Relaxed structures from a DFT study of RhCl(CO) adsorbed on Rh(111) precovered with 3.0 Cl per nm²

They can include metastable forms and reference structures, such as a clean host or a free molecule. Learned potentials proposed many of the starting structures, and made any amorphous part.

A slab (CCl4ORh65), relaxed in rev-vdW-DF2 with the first 32 atoms held:
71
Lattice="10.7803 0 0 -5.3901 9.336 0 0 0 22.5" pbc="T T F"
Rh 0 1.556 6
Rh 2.695 1.556 6
Rh 5.39 1.556 6
Rh 8.085 1.556 6
Rh -1.347 3.89 6
Rh 1.347 3.89 6
Rh 4.043 3.89 6
Rh 6.738 3.89 6
Rh -2.695 6.224 6
Rh 0 6.224 6
Rh 2.695 6.224 6
Rh 5.39 6.224 6
Rh -4.043 8.558 6
Rh -1.348 8.558 6
Rh 1.348 8.558 6
Rh 4.043 8.558 6
Rh 1.347 0.778 8.2
Rh 4.043 0.778 8.2
Rh 6.738 0.778 8.2
Rh 9.433 0.778 8.2
Rh 0 3.112 8.2
Rh 2.695 3.112 8.2
Rh 5.39 3.112 8.2
Rh 8.085 3.112 8.2
Rh -1.347 5.446 8.2
Rh 1.347 5.446 8.2
Rh 4.043 5.446 8.2
Rh 6.738 5.446 8.2
Rh -2.695 7.78 8.2
Rh 0 7.78 8.2
Rh 2.695 7.78 8.2
Rh 5.39 7.78 8.2
Rh 2.69 0.015 10.384
Rh 5.385 0.003 10.431
Rh 8.08 0.008 10.36
Rh 1.344 2.336 10.356
Rh 4.028 2.331 10.384
Rh 6.732 2.339 10.356
Rh 9.427 2.336 10.36
Rh -2.688 4.664 10.434
Rh -0.005 4.672 10.36
Rh 2.701 4.672 10.406
Rh 5.388 4.671 10.36
Rh -1.355 7.005 10.356
Rh 1.338 7.002 10.36
Rh 4.034 7.007 10.354
Rh 6.734 7.002 10.36
Rh 5.39 9.328 10.406
Rh -0.034 1.545 12.524
Rh 8.078 1.568 12.516
Rh 1.339 3.925 12.524
Rh 4.003 3.919 12.55
Rh -0.014 6.224 12.516
Rh 5.377 6.232 12.512
Rh -4.087 8.577 12.55
Rh 5.385 1.537 12.563
Rh 2.658 1.578 12.615
Rh 6.747 3.908 12.55
Rh -2.706 6.207 12.55
Rh 2.681 6.202 12.553
Rh -1.334 8.572 12.563
Rh 1.314 8.577 12.566
Rh 4.055 8.581 12.553
Rh -1.363 3.899 12.721
Cl 5.401 3.141 14.397
Cl -2.715 7.756 14.397
Cl 2.679 7.789 14.406
Rh 0.262 2.96 14.589
C -1.428 3.936 14.732
Cl 2.259 1.808 15.022
O -2.115 4.332 15.605

A slab (CCl4ORh65), relaxed in rev-vdW-DF2 with the first 32 atoms held:
71
Lattice="10.7803 0 0 -5.3901 9.336 0 0 0 22.5" pbc="T T F"
Rh 0 1.556 6
Rh 2.695 1.556 6
Rh 5.39 1.556 6
Rh 8.085 1.556 6
Rh -1.347 3.89 6
Rh 1.347 3.89 6
Rh 4.043 3.89 6
Rh 6.738 3.89 6
Rh -2.695 6.224 6
Rh 0 6.224 6
Rh 2.695 6.224 6
Rh 5.39 6.224 6
Rh -4.043 8.558 6
Rh -1.348 8.558 6
Rh 1.348 8.558 6
Rh 4.043 8.558 6
Rh 1.347 0.778 8.2
Rh 4.043 0.778 8.2
Rh 6.738 0.778 8.2
Rh 9.433 0.778 8.2
Rh 0 3.112 8.2
Rh 2.695 3.112 8.2
Rh 5.39 3.112 8.2
Rh 8.085 3.112 8.2
Rh -1.347 5.446 8.2
Rh 1.347 5.446 8.2
Rh 4.043 5.446 8.2
Rh 6.738 5.446 8.2
Rh -2.695 7.78 8.2
Rh 0 7.78 8.2
Rh 2.695 7.78 8.2
Rh 5.39 7.78 8.2
Rh -0.005 0.009 10.356
Rh 2.704 0.002 10.386
Rh 5.385 0.014 10.38
Rh 1.333 2.328 10.384
Rh 4.043 2.337 10.355
Rh 6.738 2.337 10.423
Rh 9.426 2.339 10.359
Rh 0.014 4.671 10.417
Rh 2.686 4.672 10.353
Rh 5.378 4.666 10.367
Rh 8.082 4.67 10.357
Rh -1.36 6.997 10.385
Rh 1.341 7.006 10.356
Rh 4.047 7.01 10.406
Rh 6.731 7.005 10.354
Rh 2.674 9.333 10.386
Rh 2.669 1.537 12.528
Rh 0.004 1.569 12.547
Rh -1.35 3.9 12.522
Rh 4.02 3.918 12.503
Rh 6.731 3.878 12.544
Rh -2.699 6.235 12.544
Rh 2.695 6.23 12.521
Rh -4.039 8.577 12.513
Rh 1.348 8.562 12.548
Rh 5.372 1.586 12.616
Rh 8.054 1.579 12.559
Rh -0.005 6.199 12.554
Rh 5.35 6.249 12.555
Rh 4.041 8.531 12.562
Rh -1.395 8.583 12.551
Rh 1.336 3.898 12.714
Cl 9.406 0.784 14.41
Cl 6.726 5.469 14.403
Cl -0.018 7.761 14.398
Rh 2.97 2.968 14.587
C 1.223 3.843 14.724
Cl 5.02 1.894 15.007
O 0.483 4.153 15.588

A slab (CCl4ORh65), relaxed in rev-vdW-DF2 with the first 32 atoms held:
71
Lattice="10.7803 0 0 -5.3901 9.336 0 0 0 22.5" pbc="T T F"
Rh 0 1.556 6
Rh 2.695 1.556 6
Rh 5.39 1.556 6
Rh 8.085 1.556 6
Rh -1.347 3.89 6
Rh 1.347 3.89 6
Rh 4.043 3.89 6
Rh 6.738 3.89 6
Rh -2.695 6.224 6
Rh 0 6.224 6
Rh 2.695 6.224 6
Rh 5.39 6.224 6
Rh -4.043 8.558 6
Rh -1.348 8.558 6
Rh 1.348 8.558 6
Rh 4.043 8.558 6
Rh 1.347 0.778 8.2
Rh 4.043 0.778 8.2
Rh 6.738 0.778 8.2
Rh 9.433 0.778 8.2
Rh 0 3.112 8.2
Rh 2.695 3.112 8.2
Rh 5.39 3.112 8.2
Rh 8.085 3.112 8.2
Rh -1.347 5.446 8.2
Rh 1.347 5.446 8.2
Rh 4.043 5.446 8.2
Rh 6.738 5.446 8.2
Rh -2.695 7.78 8.2
Rh 0 7.78 8.2
Rh 2.695 7.78 8.2
Rh 5.39 7.78 8.2
Rh 4.035 7.006 10.345
Rh 2.685 0.014 10.381
Rh 5.373 0.01 10.404
Rh 8.09 0.008 10.369
Rh 1.341 2.338 10.358
Rh 4.026 2.336 10.381
Rh 6.732 2.341 10.356
Rh 9.428 2.338 10.358
Rh -2.688 4.664 10.434
Rh -0.006 4.67 10.357
Rh 2.698 4.665 10.397
Rh 5.39 4.677 10.371
Rh -1.356 7.004 10.356
Rh 1.343 6.994 10.369
Rh 6.729 6.998 10.371
Rh -5.386 9.335 10.397
Rh -0.04 1.55 12.523
Rh 8.078 1.544 12.519
Rh 1.333 3.928 12.522
Rh 4.001 3.899 12.534
Rh 6.75 3.901 12.55
Rh -2.698 6.207 12.55
Rh 0.006 6.236 12.518
Rh -4.071 8.589 12.535
Rh 1.326 8.57 12.516
Rh 5.391 1.527 12.559
Rh 2.656 1.578 12.614
Rh 2.662 6.238 12.564
Rh 5.366 6.238 12.554
Rh -1.322 8.572 12.559
Rh 4.014 8.58 12.564
Rh -1.365 3.9 12.72
Cl 5.405 3.125 14.39
Cl 4.037 7.005 14.444
Cl -2.698 7.759 14.391
Rh 0.26 2.963 14.59
C -1.435 3.928 14.734
Cl 2.257 1.809 15.02
O -2.13 4.315 15.604

A slab (CCl4ORh65), relaxed in rev-vdW-DF2 with the first 32 atoms held:
71
Lattice="10.7803 0 0 -5.3901 9.336 0 0 0 22.5" pbc="T T F"
Rh 0 1.556 6
Rh 2.695 1.556 6
Rh 5.39 1.556 6
Rh 8.085 1.556 6
Rh -1.347 3.89 6
Rh 1.347 3.89 6
Rh 4.043 3.89 6
Rh 6.738 3.89 6
Rh -2.695 6.224 6
Rh 0 6.224 6
Rh 2.695 6.224 6
Rh 5.39 6.224 6
Rh -4.043 8.558 6
Rh -1.348 8.558 6
Rh 1.348 8.558 6
Rh 4.043 8.558 6
Rh 1.347 0.778 8.2
Rh 4.043 0.778 8.2
Rh 6.738 0.778 8.2
Rh 9.433 0.778 8.2
Rh 0 3.112 8.2
Rh 2.695 3.112 8.2
Rh 5.39 3.112 8.2
Rh 8.085 3.112 8.2
Rh -1.347 5.446 8.2
Rh 1.347 5.446 8.2
Rh 4.043 5.446 8.2
Rh 6.738 5.446 8.2
Rh -2.695 7.78 8.2
Rh 0 7.78 8.2
Rh 2.695 7.78 8.2
Rh 5.39 7.78 8.2
Rh 2.691 0 10.36
Rh 5.383 0.003 10.355
Rh 8.076 0 10.36
Rh 10.772 0.005 10.354
Rh -1.353 2.342 10.36
Rh 1.347 2.326 10.406
Rh 4.038 2.349 10.384
Rh 6.733 2.337 10.431
Rh -0.005 4.67 10.36
Rh 2.692 4.67 10.356
Rh 5.375 4.665 10.384
Rh 8.079 4.673 10.355
Rh -4.045 7.005 10.36
Rh -1.34 6.998 10.434
Rh 1.343 7.006 10.36
Rh 4.049 7.006 10.406
Rh 2.65 1.575 12.55
Rh -1.354 3.902 12.516
Rh 1.313 3.879 12.524
Rh 2.687 6.259 12.524
Rh 5.351 6.253 12.55
Rh -4.056 8.566 12.512
Rh 1.334 8.558 12.516
Rh 0.012 1.579 12.553
Rh 5.404 1.57 12.563
Rh 8.052 1.575 12.566
Rh 4.005 3.912 12.615
Rh 6.733 3.871 12.563
Rh -2.685 6.242 12.55
Rh -1.359 8.541 12.55
Rh 4.029 8.536 12.553
Rh -0.016 6.233 12.721
Cl 4.023 0.753 14.397
Cl 9.417 0.787 14.406
Cl 6.749 5.475 14.397
Rh 1.611 5.294 14.59
C -0.079 6.271 14.732
Cl 3.607 4.141 15.022
O -0.765 6.668 15.605
